Relaxed structures from a DFT study of an O vacancy holding one H in amorphous Ga-Zn oxide (Ga:Zn = 1:5)

They can include metastable forms and reference structures, such as a clean host or a free molecule. Learned potentials proposed many of the starting structures, and made any amorphous part.

A periodic cell (Ga12HO77Zn60, charge +1), relaxed in r2SCAN:
150
Lattice="12.2873 0 0 0 12.2873 0 0 0 12.2873" pbc="T T T"
Zn 10.142 3.294 0.023
Zn 11.449 5.668 0.019
Zn 6.627 10.426 0.017
Zn 8.264 0.543 0.063
O 7.176 8.583 0.109
O 9.857 7.012 0.307
Zn 2.31 12.08 0.33
Zn 11.444 0.686 0.357
O 1.001 6.246 0.451
O 4.942 11.006 0.548
Zn 3.765 9.625 0.73
O 3.608 1.172 0.932
O 8.752 2.267 0.871
Zn 8.774 5.541 1.112
O 4.205 6.024 1.085
O 12.269 8.853 1.145
O 1.69 3.451 1.27
Zn 2.458 5.199 1.327
Zn 9.234 10.257 1.368
O 7.708 11.504 1.44
O 10.647 11.53 1.385
O 10.581 4.676 1.542
Zn 5.594 4.699 1.76
Zn 1.4 7.615 1.75
Zn 10.712 7.849 1.835
O 7.173 6.011 1.999
Zn 7.216 8.002 1.985
O 2.978 8.596 2.022
Zn 4.654 12.188 2.01
O 11.768 1.584 2.135
Zn 12.152 10.52 2.099
O 1.632 11.409 2.067
Zn 12.158 3.483 2.164
Zn 2.917 2.363 2.304
O 9.04 8.739 2.573
Zn 4.284 7.225 2.691
Zn 8.569 2.637 2.818
O 5.612 8.659 2.773
O 4.322 3.549 2.992
Zn 10.422 0.312 3.061
O 5.906 0.896 3.095
O 2.345 6.211 3.147
Zn 0.816 0.527 3.189
Zn 2.408 10.016 3.24
Ga 7.388 12.061 3.221
O 6.971 3.616 3.399
O 11.133 6.996 3.574
O 8.749 0.864 3.682
Zn 10.489 5.129 3.658
O 3.981 11.127 3.671
O 11.791 11.434 3.84
Ga 5.599 2.52 3.907
O 0.191 4.404 3.854
O 2.229 1.583 3.982
O 9.947 3.342 3.996
Zn 7.026 5.522 3.958
Zn 0.674 6.309 4.141
Ga 5.314 9.889 4.074
Zn 3.519 4.963 4.153
O 5.12 6.086 4.315
Zn 9.465 7.938 4.306
O 6.954 10.726 4.427
O 1.434 8.994 4.535
Zn 1.133 3.046 4.834
O 8.613 6.228 4.76
Zn 3.08 0.122 5.018
Zn 0.335 10.361 5.248
Ga 10.301 2.496 5.529
O 5.034 2.157 5.655
O 2.643 4.089 5.661
O 5.245 8.961 5.684
Zn 4.974 7.018 6.013
Zn 7.256 9.58 6.012
O 1.212 12.079 5.986
O 12.082 2.307 6.078
O 0.688 6.539 6.1
O 10.03 0.721 6.22
Zn 2.006 8.178 6.184
O 9.023 8.703 6.152
H 7.155 0.435 6.353
O 4.13 11.584 6.523
O 8.791 2.979 6.59
Zn 8.242 6.671 6.606
Ga 11.783 0.223 6.739
Ga 3.773 3.029 6.702
O 11.453 10.634 6.772
Zn 5.475 0.62 6.856
Zn 11.341 6.518 6.894
Ga 8.411 1.181 7.026
Zn 1.986 5.367 7.047
O 3.26 6.893 7.06
O 6.455 6.687 7.286
Ga 10.157 9.54 7.391
Zn 4.668 9.877 7.363
Zn 2.322 11.47 7.447
O 1.965 9.542 7.545
O 2.7 1.809 7.558
O 9.751 5.801 7.612
Zn 0.843 2.427 7.803
O 6.695 9.63 7.87
O 4.315 4.146 8.038
Ga 9.103 4.062 8.068
O 11.205 8.146 8.075
Zn 5.899 5.091 8.368
O 12.036 0.86 8.525
O 1.212 4.227 8.496
Zn 0.482 9.18 8.704
O 5.393 0.885 8.757
O 8.371 1.063 8.843
O 10.482 3.27 8.938
O 7.56 4.312 8.941
Zn 6.189 7.917 8.909
O 9.509 10.46 8.853
Zn 3.235 7.385 8.984
O 4.417 8.945 9.088
Zn 7.646 10.423 9.213
Zn 3.531 1.196 9.272
O 2.565 11.783 9.342
Zn 10.319 6.946 9.383
Zn 10.275 1.458 9.483
Zn 3 4.121 9.501
Zn 11.923 4.257 9.72
Ga 6.818 0.773 9.861
O 8.559 7.452 9.92
Zn 0.756 12.184 9.945
Zn 3.069 9.991 10.007
O 5.905 6.339 10.065
O 1.617 8.323 10.092
O 12.082 10.445 10.217
Zn 7.736 5.668 10.347
O 3.083 5.891 10.295
O 11.716 6.094 10.35
Ga 10.3 10.877 10.494
O 3.07 2.553 10.655
O 7.298 11.438 10.725
Zn 1.325 6.559 10.838
O 10.082 0.367 11.1
O 6.55 1.58 11.471
O 11.877 3.469 11.528
Zn 4.727 5.781 11.499
Ga 8.764 8.159 11.606
O 0.842 0.729 11.694
O 8.643 4.6 11.669
Zn 0.698 9.37 11.654
Zn 1.383 2.619 11.799
O 9.646 9.751 11.755
O 2.407 10.303 11.795
Zn 4.611 2.262 11.936
Zn 7.303 3.279 11.962
O 5.504 3.979 12.22

A periodic cell (Ga12HO77Zn60, charge +1), relaxed in HSE06:
150
Lattice="12.2873 0 0 0 12.2873 0 0 0 12.2873" pbc="T T T"
Zn 10.125 3.316 0.013
Zn 11.452 5.69 0.019
Zn 6.63 10.441 0.013
Zn 8.249 0.56 0.069
O 7.186 8.595 0.114
Zn 11.452 0.677 0.345
O 9.862 7.023 0.319
Zn 2.322 12.07 0.331
O 1.003 6.255 0.452
O 4.95 10.987 0.582
Zn 3.767 9.608 0.72
O 3.62 1.164 0.932
O 8.742 2.281 0.874
Zn 8.771 5.554 1.098
O 4.207 6.025 1.091
O 1.717 3.448 1.247
O 12.279 8.848 1.161
Zn 2.453 5.209 1.33
Zn 9.228 10.266 1.364
O 7.712 11.516 1.444
O 10.657 11.52 1.376
O 10.588 4.675 1.526
Zn 5.59 4.701 1.763
Zn 1.408 7.614 1.77
Zn 10.715 7.858 1.852
O 7.177 6.013 2.003
Zn 7.221 8.008 1.986
O 2.991 8.591 2.028
Zn 4.655 12.184 2.024
O 11.773 1.581 2.118
Zn 12.187 3.472 2.114
Zn 12.159 10.524 2.099
O 1.643 11.395 2.067
Zn 2.93 2.362 2.297
O 9.05 8.748 2.579
Zn 4.299 7.228 2.691
Zn 8.561 2.634 2.832
O 5.626 8.66 2.793
Zn 10.428 0.313 3.04
O 4.319 3.55 2.999
O 5.909 0.899 3.105
O 2.32 6.211 3.143
Zn 0.818 0.521 3.168
Zn 2.426 10.007 3.244
Ga 7.389 12.068 3.225
O 6.961 3.618 3.397
Zn 10.532 5.093 3.608
O 11.123 6.972 3.581
O 8.756 0.857 3.674
O 3.988 11.122 3.688
O 0.203 4.371 3.82
O 11.793 11.444 3.834
Ga 5.597 2.524 3.907
O 2.228 1.574 3.969
O 9.934 3.346 4.012
Zn 7.013 5.524 3.96
Zn 3.51 4.97 4.144
Ga 5.326 9.893 4.081
Zn 0.662 6.27 4.156
O 5.101 6.094 4.317
Zn 9.449 7.92 4.306
O 6.955 10.74 4.432
O 1.435 9.014 4.547
Zn 1.138 3.03 4.83
O 8.556 6.262 4.788
Zn 3.072 0.118 5.023
Zn 0.323 10.377 5.242
Ga 10.304 2.504 5.537
O 5.041 2.176 5.656
O 2.64 4.089 5.654
O 5.259 8.968 5.687
Zn 4.967 7.028 6.016
Zn 7.265 9.59 6.017
O 1.204 12.087 5.993
O 12.08 2.319 6.079
O 0.674 6.523 6.103
O 10.034 0.733 6.221
Zn 1.982 8.177 6.191
O 9.028 8.715 6.162
H 7.166 0.439 6.332
O 4.125 11.587 6.533
O 8.799 2.98 6.6
Zn 8.23 6.683 6.63
Ga 11.777 0.223 6.74
Ga 3.775 3.042 6.694
O 11.437 10.644 6.761
Zn 5.466 0.635 6.852
Zn 11.329 6.534 6.899
Ga 8.413 1.186 7.017
Zn 1.981 5.361 7.043
O 3.244 6.895 7.061
O 6.437 6.694 7.299
Ga 10.16 9.546 7.393
Zn 4.7 9.89 7.364
Zn 2.315 11.443 7.438
O 2.709 1.82 7.544
O 9.747 5.8 7.62
O 1.933 9.531 7.561
Zn 0.851 2.422 7.79
O 6.702 9.64 7.88
O 4.313 4.153 8.026
Ga 9.1 4.064 8.073
O 11.196 8.149 8.08
Zn 5.895 5.095 8.375
O 12.036 0.858 8.52
O 1.206 4.219 8.499
Zn 0.468 9.17 8.734
O 5.401 0.889 8.752
O 8.368 1.044 8.828
O 7.558 4.315 8.936
Zn 6.166 7.919 8.908
O 9.53 10.458 8.862
O 10.464 3.271 8.954
Zn 3.226 7.387 8.982
O 4.408 8.946 9.08
Zn 3.534 1.188 9.248
Zn 7.673 10.437 9.206
O 2.556 11.784 9.33
Zn 10.322 6.94 9.386
Zn 10.27 1.447 9.467
Zn 2.999 4.113 9.487
Zn 11.917 4.24 9.731
Ga 6.82 0.775 9.853
O 8.574 7.448 9.944
Zn 0.753 12.18 9.943
Zn 3.054 9.993 9.987
O 5.901 6.343 10.073
O 1.613 8.313 10.105
O 12.083 10.443 10.235
Zn 7.732 5.673 10.336
O 3.083 5.882 10.291
O 11.718 6.08 10.35
Ga 10.305 10.878 10.507
O 3.08 2.542 10.64
O 7.281 11.442 10.713
Zn 1.33 6.545 10.84
O 10.086 0.366 11.095
O 6.559 1.584 11.456
O 11.876 3.435 11.531
Zn 4.722 5.773 11.5
Ga 8.769 8.164 11.618
O 0.855 0.714 11.693
O 8.631 4.607 11.668
Zn 0.712 9.369 11.667
Zn 1.394 2.601 11.789
O 9.639 9.755 11.753
O 2.425 10.294 11.788
Zn 4.613 2.258 11.927
Zn 7.297 3.281 11.976
O 5.501 3.974 12.23

A periodic cell (Ga12HO77Zn60, net moment 1 μB), relaxed in r2SCAN:
150
Lattice="12.2873 0 0 0 12.2873 0 0 0 12.2873" pbc="T T T"
Zn 10.147 3.301 0.007
Zn 11.473 5.673 0.041
Zn 8.314 0.569 0.143
O 7.191 8.557 0.136
O 9.865 7.001 0.326
Zn 11.45 0.672 0.421
O 1.026 6.272 0.443
Zn 2.276 12.081 0.354
O 4.955 10.955 0.479
Zn 3.72 9.627 0.652
O 3.626 1.146 0.913
O 8.786 2.293 0.93
Zn 8.792 5.523 1.125
O 4.208 6.041 1.056
O 12.265 8.883 1.1
O 1.739 3.443 1.231
Zn 2.456 5.211 1.34
Zn 9.22 10.254 1.391
O 7.678 11.489 1.426
O 10.615 11.544 1.44
O 10.607 4.659 1.526
Zn 5.596 4.737 1.725
Zn 1.414 7.668 1.7
Zn 10.722 7.873 1.829
Zn 4.692 12.135 1.936
O 7.183 5.976 2.008
Zn 7.222 7.983 2.013
O 2.987 8.638 2.006
Zn 12.202 3.425 2.113
Zn 12.146 10.523 2.108
O 1.618 11.427 2.094
O 11.815 1.537 2.222
Zn 2.931 2.345 2.287
O 9.043 8.737 2.592
Zn 4.258 7.222 2.696
Zn 8.628 2.614 2.891
O 4.356 3.557 2.937
O 5.635 8.57 2.872
O 5.884 0.889 3.063
O 2.419 6.247 3.149
Zn 10.441 0.291 3.158
Ga 7.344 12.031 3.211
Zn 2.421 10.05 3.258
Zn 0.844 0.469 3.369
O 7.035 3.582 3.481
O 11.161 7.001 3.543
Zn 10.619 5.101 3.602
O 4.034 11.132 3.615
O 8.72 0.799 3.709
O 0.303 4.461 3.708
Ga 5.62 2.529 3.868
O 11.783 11.348 3.877
O 2.284 1.598 3.995
O 10.015 3.348 4.021
Zn 7.053 5.496 3.983
Zn 3.549 4.944 4.148
Zn 0.731 6.387 4.139
Ga 5.246 9.795 4.154
O 5.157 6.024 4.342
Zn 9.491 7.911 4.311
O 6.875 10.673 4.403
O 1.441 9.011 4.535
Zn 1.145 3.121 4.804
O 8.604 6.25 4.785
Zn 3.519 0.324 4.896
Zn 0.397 10.384 5.333
O 4.896 2.055 5.55
Ga 10.36 2.614 5.628
O 4.524 8.893 5.604
O 2.667 4.116 5.667
Zn 4.947 6.993 6.004
O 1.049 12.211 6.016
O 0.647 6.514 6.07
Zn 2.354 8.342 6.099
Zn 7.663 10.117 6.075
O 10.147 0.817 6.216
O 12.103 2.774 6.16
O 9.072 8.701 6.16
O 4.248 11.713 6.507
O 8.785 2.956 6.611
Zn 8.221 6.733 6.611
H 8.13 11.627 6.649
Ga 3.739 3.001 6.695
Ga 11.708 0.109 6.887
Zn 5.683 0.708 6.894
Zn 11.316 6.448 6.87
O 11.494 10.538 6.908
Ga 8.364 1.065 6.952
Zn 1.908 5.389 7.035
O 3.229 6.86 7.108
O 6.418 6.657 7.261
Zn 4.614 9.918 7.301
Zn 2.386 11.713 7.332
Ga 10.171 9.438 7.471
O 2.053 9.712 7.468
O 2.671 1.79 7.572
O 9.714 5.795 7.626
O 6.615 9.556 7.66
Zn 0.816 2.437 7.788
O 4.354 4.051 8.05
Ga 9.068 4.038 8.081
O 11.262 8.074 8.105
Zn 5.897 5.063 8.354
O 1.235 4.235 8.536
O 11.987 0.894 8.585
Zn 0.536 9.233 8.562
O 5.426 0.905 8.797
O 8.403 1.053 8.826
Zn 6.101 7.898 8.829
O 9.439 10.331 8.902
O 10.427 3.308 9.039
O 7.535 4.295 8.973
Zn 3.224 7.401 8.993
O 4.41 8.975 9.073
Zn 7.536 10.341 9.056
Zn 3.571 1.216 9.282
O 2.543 11.842 9.3
Zn 10.339 6.899 9.391
Zn 10.227 1.475 9.52
Zn 3.013 4.136 9.489
Zn 11.939 4.239 9.732
Ga 6.881 0.733 9.864
O 8.589 7.429 9.939
Zn 3.033 10.05 9.921
O 5.897 6.346 10.042
O 1.601 8.348 10.014
Zn 0.747 12.187 9.957
O 12.035 10.466 10.17
Zn 7.731 5.673 10.345
O 3.082 5.903 10.303
O 11.731 6.073 10.384
Ga 10.241 10.865 10.498
O 7.24 11.32 10.598
O 3.095 2.564 10.658
Zn 1.32 6.588 10.812
O 10.033 0.35 11.144
O 6.636 1.518 11.502
O 11.898 3.447 11.546
Zn 4.728 5.789 11.479
Ga 8.777 8.147 11.617
Zn 0.654 9.394 11.58
O 0.817 0.728 11.713
O 8.639 4.597 11.676
O 2.366 10.329 11.741
Zn 1.407 2.609 11.77
O 9.66 9.737 11.795
Zn 4.631 2.251 11.935
Zn 7.323 3.257 11.96
O 5.523 3.962 12.2
Zn 6.649 10.4 12.228

A periodic cell (Ga12HO77Zn60, net moment 1 μB), relaxed in HSE06:
150
Lattice="12.2873 0 0 0 12.2873 0 0 0 12.2873" pbc="T T T"
Zn 11.463 5.72 0.049
Zn 8.308 0.587 0.147
O 7.197 8.574 0.144
O 9.86 7.02 0.343
Zn 2.302 12.061 0.338
Zn 11.461 0.669 0.398
O 1.024 6.281 0.444
O 4.961 10.934 0.517
Zn 3.727 9.6 0.633
O 3.639 1.139 0.91
O 8.773 2.309 0.936
Zn 8.784 5.536 1.113
O 4.207 6.047 1.061
O 12.276 8.876 1.116
O 1.769 3.441 1.204
Zn 2.451 5.221 1.336
Zn 9.214 10.265 1.385
O 7.682 11.503 1.43
O 10.626 11.538 1.424
O 10.614 4.664 1.504
Zn 5.586 4.746 1.73
Zn 1.423 7.664 1.723
Zn 10.722 7.889 1.848
Zn 4.694 12.134 1.948
O 7.183 5.979 2.015
Zn 7.222 7.992 2.016
O 2.999 8.636 2.009
Zn 12.23 3.42 2.051
Zn 12.155 10.532 2.097
O 1.633 11.414 2.078
O 11.817 1.54 2.192
Zn 2.947 2.345 2.276
O 9.051 8.752 2.6
Zn 4.264 7.227 2.702
Zn 8.615 2.611 2.908
O 4.356 3.558 2.943
O 5.646 8.569 2.901
Zn 10.447 0.296 3.128
O 5.889 0.894 3.073
O 2.39 6.252 3.141
Ga 7.345 12.038 3.215
Zn 0.851 0.474 3.315
Zn 2.439 10.048 3.253
O 7.025 3.583 3.499
O 11.148 6.976 3.545
Zn 10.657 5.065 3.558
O 4.042 11.135 3.63
O 8.729 0.79 3.7
O 0.318 4.423 3.671
Ga 5.614 2.531 3.872
O 11.794 11.369 3.861
O 2.282 1.59 3.978
O 10.004 3.35 4.032
Zn 7.033 5.499 3.987
Zn 3.531 4.948 4.136
Zn 0.715 6.341 4.154
Ga 5.252 9.803 4.163
O 5.13 6.032 4.341
Zn 9.477 7.893 4.309
O 6.874 10.689 4.412
O 1.458 9.045 4.557
Zn 1.145 3.102 4.801
O 8.547 6.283 4.81
Zn 3.51 0.323 4.903
Zn 0.381 10.407 5.318
O 4.892 2.065 5.551
Ga 10.361 2.614 5.629
O 4.529 8.903 5.612
O 2.66 4.114 5.659
Zn 4.932 6.994 6.009
O 1.051 12.211 6.033
O 0.609 6.464 6.067
Zn 2.386 8.391 6.111
Zn 7.673 10.114 6.071
O 10.154 0.82 6.216
O 12.1 2.77 6.153
O 9.084 8.71 6.167
O 4.24 11.712 6.517
O 8.797 2.95 6.621
Zn 8.204 6.749 6.633
Ga 3.736 3.013 6.686
H 8.159 11.614 6.692
Ga 11.709 0.108 6.888
Zn 5.67 0.714 6.889
Zn 11.288 6.454 6.877
O 11.487 10.542 6.897
Ga 8.383 1.063 6.954
Zn 1.897 5.386 7.029
O 3.205 6.867 7.105
O 6.396 6.662 7.27
Zn 4.654 9.925 7.308
Zn 2.381 11.692 7.339
Ga 10.178 9.445 7.471
O 2.051 9.706 7.523
O 2.674 1.807 7.562
O 9.693 5.795 7.641
O 6.631 9.559 7.669
Zn 0.818 2.438 7.776
O 4.348 4.064 8.031
Ga 9.062 4.036 8.086
O 11.25 8.073 8.109
Zn 5.893 5.064 8.362
O 1.223 4.229 8.544
O 11.985 0.891 8.58
Zn 0.522 9.213 8.587
O 5.433 0.927 8.79
O 8.402 1.044 8.821
Zn 6.09 7.896 8.835
O 9.465 10.334 8.909
O 10.411 3.31 9.049
O 7.53 4.292 8.97
Zn 3.213 7.401 8.992
Zn 7.57 10.376 9.036
O 4.412 8.967 9.072
Zn 3.572 1.22 9.26
O 2.543 11.852 9.3
Zn 10.338 6.892 9.395
Zn 10.229 1.471 9.51
Zn 3.009 4.128 9.473
Zn 11.931 4.217 9.756
Ga 6.879 0.744 9.857
Zn 3.017 10.048 9.884
O 8.598 7.425 9.963
O 1.589 8.325 10.026
Zn 0.746 12.182 9.95
O 5.896 6.345 10.051
O 12.04 10.46 10.186
Zn 7.727 5.673 10.335
O 3.084 5.892 10.298
O 11.724 6.053 10.393
Ga 10.253 10.865 10.509
O 3.11 2.56 10.647
O 7.213 11.33 10.58
Zn 1.322 6.562 10.812
O 10.037 0.348 11.14
O 6.644 1.526 11.491
O 11.893 3.378 11.545
Zn 4.722 5.779 11.48
Ga 8.774 8.156 11.627
Zn 0.673 9.387 11.589
O 0.839 0.703 11.71
O 8.629 4.606 11.677
O 2.391 10.308 11.723
Zn 1.423 2.582 11.76
O 9.652 9.742 11.792
Zn 4.636 2.25 11.927
Zn 7.317 3.261 11.982
O 5.521 3.962 12.214
Zn 6.648 10.419 12.22
Zn 10.131 3.325 12.285

A periodic cell (Ga12HO77Zn60, charge -1), relaxed in r2SCAN:
150
Lattice="12.2873 0 0 0 12.2873 0 0 0 12.2873" pbc="T T T"
Zn 10.136 3.307 0.006
Zn 11.469 5.649 0.03
Zn 8.288 0.558 0.125
O 7.163 8.551 0.136
O 9.848 6.988 0.314
Zn 2.268 12.085 0.335
Zn 11.433 0.663 0.433
O 1.016 6.283 0.427
O 4.947 10.935 0.517
Zn 3.684 9.624 0.634
O 3.617 1.152 0.912
O 8.781 2.279 0.915
O 4.186 6.055 1.039
Zn 8.781 5.52 1.135
O 12.271 8.889 1.091
O 1.699 3.456 1.269
Zn 2.437 5.216 1.328
Zn 9.212 10.252 1.423
O 7.667 11.48 1.43
O 10.579 4.66 1.55
O 10.624 11.524 1.461
Zn 5.568 4.745 1.704
Zn 1.4 7.663 1.707
Zn 10.725 7.866 1.794
Zn 4.678 12.138 1.944
O 7.155 5.967 1.998
Zn 7.206 7.978 2.01
O 2.973 8.64 2.012
Zn 12.16 10.514 2.124
O 1.629 11.425 2.087
O 11.823 1.527 2.226
Zn 12.143 3.433 2.183
Zn 2.916 2.352 2.286
O 9.03 8.705 2.583
Zn 4.243 7.222 2.694
Zn 8.63 2.586 2.879
O 4.36 3.56 2.921
O 5.63 8.552 2.904
O 5.881 0.88 3.067
Zn 10.456 0.287 3.17
O 2.413 6.232 3.151
Ga 7.338 12.02 3.223
Zn 2.435 10.061 3.271
Zn 0.859 0.464 3.375
O 7.044 3.551 3.484
O 11.194 7.005 3.498
O 4.049 11.135 3.635
O 8.728 0.775 3.69
Zn 10.506 5.112 3.671
O 0.251 4.455 3.778
Ga 5.613 2.523 3.869
O 11.799 11.345 3.893
O 2.29 1.599 3.996
O 10.048 3.271 3.997
Zn 7.056 5.464 3.97
Zn 0.714 6.358 4.144
Zn 3.548 4.932 4.153
Ga 5.255 9.792 4.178
O 5.169 6.002 4.348
Zn 9.531 7.865 4.284
O 6.89 10.662 4.427
O 1.464 9.057 4.574
O 8.722 6.088 4.681
Zn 1.132 3.1 4.831
Zn 3.575 0.356 4.91
Zn 0.419 10.423 5.376
O 4.867 2.045 5.531
Ga 10.329 2.586 5.639
O 4.529 8.89 5.621
O 2.66 4.111 5.674
Zn 4.956 6.99 6.005
O 1.042 12.249 6.029
O 0.65 6.557 6.072
Zn 2.365 8.372 6.136
O 9.121 8.467 6.111
Zn 7.752 10.104 6.055
O 12.087 2.677 6.165
O 10.069 0.813 6.271
Zn 8.277 6.652 6.537
O 4.273 11.733 6.527
O 8.792 3.026 6.618
H 9.024 10.925 6.612
Ga 3.747 2.988 6.699
Zn 5.841 0.62 6.846
Ga 11.686 0.158 6.891
Ga 8.223 1.15 6.931
Zn 11.3 6.606 6.865
Zn 1.896 5.407 7.021
O 11.564 10.565 6.998
O 3.238 6.861 7.106
O 6.464 6.633 7.216
Zn 4.654 9.944 7.305
Zn 2.402 11.76 7.33
Ga 10.049 9.589 7.363
O 2.082 9.744 7.521
O 2.654 1.812 7.586
O 9.746 5.796 7.637
O 6.653 9.582 7.634
Zn 0.804 2.456 7.813
O 4.35 4.064 8.041
Ga 9.094 4.062 8.104
O 11.174 8.183 8.068
Zn 5.911 5.058 8.332
O 1.218 4.261 8.53
Zn 0.454 9.315 8.521
O 11.974 0.921 8.604
O 5.408 0.941 8.777
O 8.396 1.054 8.836
Zn 6.15 7.899 8.785
O 7.54 4.293 8.98
Zn 3.238 7.414 8.989
O 9.437 10.259 8.999
O 10.418 3.309 9.09
O 4.44 8.973 9.063
Zn 7.545 10.377 9.055
Zn 3.581 1.235 9.283
O 2.528 11.877 9.307
Zn 10.314 6.99 9.356
Zn 10.198 1.456 9.506
Zn 3.001 4.152 9.476
Zn 11.916 4.293 9.721
Ga 6.853 0.755 9.848
Zn 2.98 10.044 9.831
O 8.547 7.431 9.949
O 5.879 6.347 10.007
O 1.568 8.372 9.97
Zn 0.738 12.218 9.966
O 12.037 10.503 10.21
Zn 7.717 5.674 10.346
O 3.057 5.921 10.297
O 11.697 6.128 10.363
Ga 10.24 10.856 10.543
O 7.2 11.341 10.604
O 3.065 2.592 10.665
Zn 1.288 6.622 10.787
O 10.023 0.348 11.173
O 6.605 1.525 11.504
Zn 4.713 5.798 11.454
O 11.892 3.536 11.563
Ga 8.756 8.149 11.622
Zn 0.663 9.397 11.568
O 0.803 0.762 11.727
O 8.616 4.597 11.685
O 2.374 10.338 11.704
Zn 1.378 2.646 11.792
O 9.651 9.726 11.841
Zn 4.613 2.256 11.922
Zn 7.306 3.255 11.947
O 5.503 3.975 12.179
Zn 6.633 10.399 12.225

A periodic cell (Ga12HO77Zn60, charge -1), relaxed in HSE06:
150
Lattice="12.2873 0 0 0 12.2873 0 0 0 12.2873" pbc="T T T"
Zn 11.473 5.659 0.03
Zn 8.28 0.571 0.129
O 7.176 8.563 0.142
O 9.854 6.997 0.321
Zn 2.283 12.075 0.322
Zn 11.439 0.653 0.422
O 1.019 6.29 0.427
O 4.953 10.912 0.547
Zn 3.685 9.605 0.613
O 3.628 1.146 0.909
O 8.768 2.29 0.918
O 4.187 6.059 1.041
Zn 8.778 5.535 1.121
O 12.283 8.882 1.105
O 1.724 3.453 1.251
Zn 2.434 5.223 1.326
Zn 9.204 10.26 1.417
O 7.67 11.491 1.434
O 10.578 4.661 1.54
O 10.633 11.514 1.454
Zn 5.563 4.753 1.707
Zn 1.409 7.658 1.725
Zn 10.727 7.871 1.806
Zn 4.682 12.136 1.949
O 7.157 5.97 2.002
Zn 7.207 7.984 2.012
O 2.984 8.64 2.011
Zn 12.165 3.43 2.132
Zn 12.168 10.518 2.119
O 1.642 11.414 2.073
O 11.821 1.529 2.205
Zn 2.929 2.35 2.28
O 9.041 8.713 2.586
Zn 4.249 7.226 2.694
Zn 8.622 2.585 2.892
O 4.359 3.561 2.926
O 5.642 8.549 2.927
O 5.883 0.883 3.075
O 2.389 6.238 3.143
Zn 10.462 0.287 3.151
Ga 7.339 12.025 3.226
Zn 0.864 0.468 3.329
Zn 2.454 10.06 3.266
O 7.034 3.552 3.489
O 11.186 6.984 3.5
Zn 10.533 5.087 3.642
O 4.06 11.136 3.644
O 8.734 0.767 3.681
O 0.26 4.42 3.746
Ga 5.61 2.525 3.869
O 11.81 11.361 3.882
O 2.288 1.59 3.984
O 10.031 3.276 4.015
Zn 7.045 5.464 3.969
Zn 3.536 4.938 4.142
Zn 0.7 6.314 4.157
Ga 5.264 9.797 4.182
O 5.149 6.009 4.345
Zn 9.519 7.848 4.281
O 6.893 10.669 4.427
O 1.484 9.092 4.594
O 8.687 6.106 4.702
Zn 1.131 3.086 4.829
Zn 3.583 0.358 4.91
Zn 0.408 10.445 5.367
O 4.864 2.054 5.527
Ga 10.328 2.586 5.646
O 4.54 8.901 5.628
O 2.656 4.111 5.664
Zn 4.946 6.991 6.006
O 0.614 6.509 6.069
Zn 2.398 8.417 6.145
O 9.131 8.48 6.115
Zn 7.758 10.107 6.055
O 1.031 12.255 6.054
O 12.08 2.695 6.164
O 10.075 0.812 6.27
Zn 8.268 6.666 6.549
O 4.262 11.734 6.535
O 8.802 3.013 6.635
H 9.019 10.943 6.648
Ga 3.745 2.999 6.689
Zn 5.829 0.63 6.85
Ga 11.676 0.145 6.902
Ga 8.234 1.137 6.928
Zn 11.277 6.61 6.869
Zn 1.885 5.403 7.015
O 11.556 10.559 6.99
O 3.218 6.869 7.101
O 6.449 6.641 7.219
Zn 4.689 9.955 7.31
Zn 2.395 11.748 7.334
Ga 10.056 9.582 7.372
O 2.659 1.827 7.576
O 9.73 5.792 7.649
O 6.667 9.591 7.647
O 2.077 9.741 7.564
Zn 0.806 2.449 7.797
O 4.347 4.076 8.022
Ga 9.087 4.059 8.112
O 11.17 8.176 8.076
Zn 5.909 5.064 8.336
O 1.209 4.251 8.535
Zn 0.443 9.3 8.543
O 11.965 0.918 8.603
O 5.41 0.956 8.778
O 8.393 1.031 8.832
Zn 6.138 7.901 8.786
O 7.534 4.293 8.977
Zn 3.228 7.416 8.987
O 9.462 10.261 9.006
Zn 7.582 10.415 9.038
O 10.394 3.31 9.116
O 4.439 8.969 9.059
Zn 3.576 1.239 9.264
O 2.523 11.888 9.306
Zn 10.316 6.977 9.362
Zn 10.19 1.448 9.498
Zn 2.998 4.146 9.459
Zn 11.91 4.274 9.733
Ga 6.849 0.761 9.844
Zn 2.963 10.044 9.8
O 5.878 6.35 10.012
O 8.56 7.428 9.97
O 1.561 8.355 9.983
Zn 0.733 12.217 9.964
O 12.042 10.5 10.224
Zn 7.714 5.677 10.335
O 3.06 5.912 10.29
O 11.699 6.111 10.365
Ga 10.25 10.854 10.553
O 7.179 11.348 10.593
O 3.075 2.591 10.656
Zn 1.292 6.602 10.786
O 10.025 0.344 11.172
O 6.609 1.532 11.493
Zn 4.708 5.792 11.453
O 11.891 3.514 11.576
Ga 8.761 8.153 11.631
Zn 0.679 9.393 11.576
O 0.814 0.751 11.726
O 8.602 4.605 11.686
O 2.391 10.329 11.688
Zn 1.387 2.632 11.785
O 9.649 9.729 11.84
Zn 4.614 2.258 11.914
Zn 7.299 3.258 11.967
O 5.5 3.975 12.191
Zn 6.632 10.41 12.217
Zn 10.115 3.331 12.286
